Relaxed structures: P-6m2 TaN(10-11) on F-43m ZnS(110)

7 cells of TaN(10-11) on 4 of ZnS(110), with [10-1-2] along [1-10]; the film is strained by +4.7% and −1.1% in the plane and −0.5% along its normal. The learned potential PET-MAD placed the film on the substrate, for up to three pairs of terminations. DFT then relaxed up to 6 Å on each side of the interface, with the rest of the substrate held and the rest of the film rigid, and the same atoms of each slab alone.

The interface (49 N, 40 S, 49 Ta and 40 Zn atoms), relaxed in r2SCAN+rVV10:
178
Lattice="-7.595 0 0 -3.7975 -10.7409 0 0 0 44.8" pbc="T T F"
S -7.597 -6.62 6.957
S -3.799 -6.62 6.957
S -7.597 -1.25 6.957
S -3.799 -1.25 6.957
Zn -9.497 -7.673 7.522
Zn -5.699 -7.673 7.522
Zn -5.699 -2.303 7.522
Zn -1.902 -2.303 7.522
Zn -7.593 -5.375 8.897
Zn -3.796 -5.375 8.897
Zn -7.593 -0.004 8.897
Zn -3.796 -0.004 8.897
S -9.493 -9.398 8.999
S -5.695 -9.398 8.999
S -5.695 -4.027 8.999
S -1.898 -4.027 8.999
Zn -9.493 -8.045 10.905
Zn -5.695 -8.045 10.905
S -7.594 -6.694 10.856
S -3.796 -6.694 10.856
Zn -5.695 -2.675 10.905
Zn -1.898 -2.675 10.905
S -7.594 -1.323 10.856
S -3.796 -1.323 10.856
S -9.494 -9.398 12.776
S -5.696 -9.398 12.776
Zn -7.595 -5.37 12.776
Zn -3.798 -5.37 12.776
S -5.696 -4.028 12.776
S -1.899 -4.028 12.776
Zn -3.798 0 12.776
Zn 0 0 12.776
Zn -9.494 -8.056 14.674
Zn -5.696 -8.056 14.674
S -7.595 -6.713 14.674
S -3.798 -6.713 14.674
Zn -5.696 -2.685 14.674
Zn -1.899 -2.685 14.674
S -7.595 -1.343 14.674
S -3.798 -1.343 14.674
S -9.494 -9.398 16.573
S -5.696 -9.398 16.573
Zn -7.595 -5.37 16.573
Zn -3.798 -5.37 16.573
S -5.696 -4.028 16.573
S -1.899 -4.028 16.573
Zn -3.798 0 16.573
Zn 0 0 16.573
Zn -9.494 -8.056 18.472
Zn -5.696 -8.056 18.472
S -7.595 -6.713 18.472
S -3.798 -6.713 18.472
Zn -5.696 -2.685 18.472
Zn -1.899 -2.685 18.472
S -7.595 -1.343 18.472
S -3.798 -1.343 18.472
S -9.492 -9.454 20.327
Zn -7.649 -5.354 20.335
Zn -3.764 -5.314 20.313
S -5.715 -9.4 20.436
S -5.726 -4.064 20.357
S -1.889 -3.968 20.387
Zn -3.808 -0.022 20.392
Zn -0.013 -0.002 20.369
S -3.683 -6.722 22.091
Zn -9.489 -8.206 22.247
Zn -5.699 -7.849 22.188
S -7.697 -6.71 22.182
S -3.848 -1.474 22.231
Zn -5.775 -2.893 22.341
Zn -1.84 -2.622 22.268
S -7.522 -1.262 22.303
Zn -3.379 -5.592 24.121
Zn -8.269 -6.126 24.338
S -5.518 -4.443 24.258
Zn -0.737 -0.287 24.316
S -9.285 -9.299 24.36
Zn -4.583 -1.266 24.376
S -5.417 -8.047 24.476
S -1.425 -3.213 24.463
Ta -9.546 -7.77 26.338
Ta -5.876 -6.289 26.259
Ta -1.959 -4.805 26.301
Ta -5.758 -3.125 26.343
Ta -5.756 -9.44 26.369
Ta -1.957 -1.692 26.353
Ta -5.793 -0.111 26.387
N -3.664 -6.295 26.717
N -3.646 -3.194 26.733
N -3.639 -9.373 26.787
N -7.442 -7.809 26.789
N -7.41 -4.749 26.786
N -7.385 -1.663 26.779
N -3.61 -0.145 26.75
Ta -7.922 -9.339 28.226
Ta -4.141 -7.806 28.201
Ta -7.926 -6.273 28.231
Ta -4.136 -4.757 28.182
Ta -7.914 -3.22 28.22
Ta -4.119 -1.678 28.227
Ta -0.324 -0.148 28.25
N -9.558 -7.809 28.534
N -5.752 -6.285 28.521
N -1.963 -4.756 28.54
N -5.747 -3.217 28.536
N -1.954 -1.691 28.546
N -5.757 -9.346 28.557
N -5.747 -0.142 28.558
Ta -10.072 -9.343 30.125
Ta -6.271 -7.811 30.122
Ta -2.485 -6.275 30.117
Ta -6.268 -4.749 30.12
Ta -2.477 -3.221 30.116
Ta -6.27 -1.684 30.131
Ta -2.477 -0.142 30.131
N -7.898 -9.346 30.44
N -4.1 -7.813 30.43
N -7.899 -6.279 30.442
N -4.098 -4.75 30.425
N -7.895 -3.219 30.435
N -4.095 -1.682 30.438
N -0.301 -0.145 30.447
Ta -4.627 -9.35 32.004
Ta -8.425 -7.815 32.004
Ta -4.627 -6.281 32.004
Ta -8.425 -4.747 32.004
Ta -4.627 -3.212 32.004
Ta -0.83 -1.678 32.004
Ta -4.627 -0.143 32.004
N -10.042 -9.35 32.327
N -6.244 -7.815 32.327
N -2.447 -6.281 32.327
N -6.244 -4.746 32.327
N -2.447 -3.212 32.327
N -6.244 -1.677 32.327
N -2.447 -0.143 32.327
Ta -6.77 -9.35 33.893
Ta -2.972 -7.815 33.893
Ta -6.77 -6.281 33.893
Ta -2.972 -4.746 33.893
Ta -6.77 -3.212 33.893
Ta -2.972 -1.677 33.893
Ta -6.77 -0.143 33.893
N -4.582 -9.351 34.189
N -8.379 -7.816 34.189
N -4.582 -6.282 34.189
N -8.379 -4.747 34.189
N -4.582 -3.213 34.189
N -0.784 -1.679 34.189
N -4.582 -0.144 34.189
Ta -8.906 -9.351 35.79
Ta -5.109 -7.816 35.79
Ta -8.906 -6.282 35.79
Ta -5.109 -4.747 35.79
Ta -1.311 -3.213 35.79
Ta -5.109 -1.678 35.79
Ta -1.311 -0.144 35.79
N -6.731 -9.351 36.098
N -2.933 -7.817 36.098
N -6.731 -6.282 36.098
N -2.933 -4.748 36.098
N -6.731 -3.214 36.098
N -2.933 -1.679 36.098
N -6.731 -0.145 36.098
Ta -3.534 -9.352 37.654
Ta -7.332 -7.817 37.654
Ta -3.534 -6.283 37.654
Ta -7.332 -4.748 37.654
Ta -3.534 -3.214 37.654
Ta -7.332 -1.68 37.654
Ta -3.534 -0.145 37.654
N -8.78 -9.351 37.914
N -4.983 -7.816 37.914
N -8.78 -6.282 37.914
N -4.983 -4.747 37.914
N -1.185 -3.213 37.914
N -4.983 -1.679 37.914
N -1.185 -0.144 37.914

The strained slab of P-6m2 TaN(10-11) alone (49 N and 49 Ta atoms), relaxed in r2SCAN+rVV10:
98
Lattice="-7.595 0 0 -3.7975 -10.7409 0 0 0 25.6" pbc="T T F"
Ta -5.749 -9.387 7.014
Ta -9.547 -7.852 7.014
Ta -5.749 -6.318 7.014
Ta -1.952 -4.784 7.014
Ta -5.749 -3.249 7.014
Ta -1.952 -1.715 7.014
Ta -5.749 -0.18 7.014
N -3.662 -9.386 7.359
N -7.459 -7.851 7.359
N -3.662 -6.317 7.359
N -7.459 -4.782 7.359
N -3.662 -3.248 7.359
N -7.459 -1.713 7.359
N -3.662 -0.179 7.359
Ta -7.942 -9.386 8.858
Ta -4.144 -7.852 8.858
Ta -7.942 -6.317 8.858
Ta -4.144 -4.783 8.858
Ta -7.942 -3.248 8.858
Ta -4.144 -1.714 8.858
Ta -0.347 -0.179 8.858
N -5.775 -9.386 9.171
N -9.573 -7.851 9.171
N -5.775 -6.317 9.171
N -1.978 -4.783 9.171
N -5.775 -3.248 9.171
N -1.978 -1.714 9.171
N -5.775 -0.179 9.171
Ta -10.09 -9.383 10.758
Ta -6.293 -7.849 10.758
Ta -2.495 -6.314 10.758
Ta -6.293 -4.78 10.758
Ta -2.495 -3.245 10.758
Ta -6.293 -1.711 10.758
Ta -2.495 -0.177 10.758
N -7.917 -9.384 11.074
N -4.119 -7.849 11.074
N -7.917 -6.315 11.074
N -4.119 -4.78 11.074
N -7.917 -3.246 11.074
N -4.119 -1.712 11.074
N -0.322 -0.177 11.074
Ta -4.651 -9.383 12.64
Ta -8.448 -7.849 12.64
Ta -4.651 -6.314 12.64
Ta -8.448 -4.78 12.64
Ta -4.651 -3.245 12.64
Ta -0.853 -1.711 12.64
Ta -4.651 -0.177 12.64
N -10.065 -9.383 12.963
N -6.268 -7.848 12.963
N -2.47 -6.314 12.963
N -6.268 -4.779 12.963
N -2.47 -3.245 12.963
N -6.268 -1.711 12.963
N -2.47 -0.176 12.963
Ta -6.793 -9.383 14.529
Ta -2.995 -7.848 14.529
Ta -6.793 -6.314 14.529
Ta -2.995 -4.779 14.529
Ta -6.793 -3.245 14.529
Ta -2.996 -1.711 14.529
Ta -6.793 -0.176 14.529
N -4.605 -9.384 14.825
N -8.402 -7.849 14.825
N -4.605 -6.315 14.825
N -8.402 -4.78 14.825
N -4.605 -3.246 14.825
N -0.807 -1.712 14.825
N -4.605 -0.177 14.825
Ta -8.929 -9.384 16.426
Ta -5.132 -7.849 16.426
Ta -8.929 -6.315 16.426
Ta -5.132 -4.78 16.426
Ta -1.334 -3.246 16.426
Ta -5.132 -1.712 16.426
Ta -1.334 -0.177 16.426
N -6.754 -9.384 16.734
N -2.957 -7.85 16.734
N -6.754 -6.316 16.734
N -2.957 -4.781 16.734
N -6.754 -3.247 16.734
N -2.957 -1.712 16.734
N -6.754 -0.178 16.734
Ta -3.557 -9.385 18.29
Ta -7.355 -7.85 18.29
Ta -3.557 -6.316 18.29
Ta -7.355 -4.782 18.29
Ta -3.557 -3.247 18.29
Ta -7.355 -1.713 18.29
Ta -3.557 -0.178 18.29
N -8.803 -9.384 18.55
N -5.006 -7.849 18.55
N -8.803 -6.315 18.55
N -5.006 -4.781 18.55
N -1.208 -3.246 18.55
N -5.006 -1.712 18.55
N -1.208 -0.177 18.55
